Relaxed crystal structures

CuVO3 (R-3), relaxed in r2SCAN:
{"group": "R-3", "cell": {"a": 4.929, "c": 14.059}, "sites": [["Cu", "6c", 0, 0, 0.1415], ["V", "6c", 0, 0, 0.3552], ["O", "18f", 0.0078, 0.37, 0.9237]]}

LiCoO2 (R-3m), relaxed in r2SCAN:
{"group": "R-3m", "cell": {"a": 2.809, "c": 13.945}, "sites": [["Li", "3a", 0, 0, 0], ["Co", "3b", 0, 0, 0.5], ["O", "6c", 0, 0, 0.2396]]}
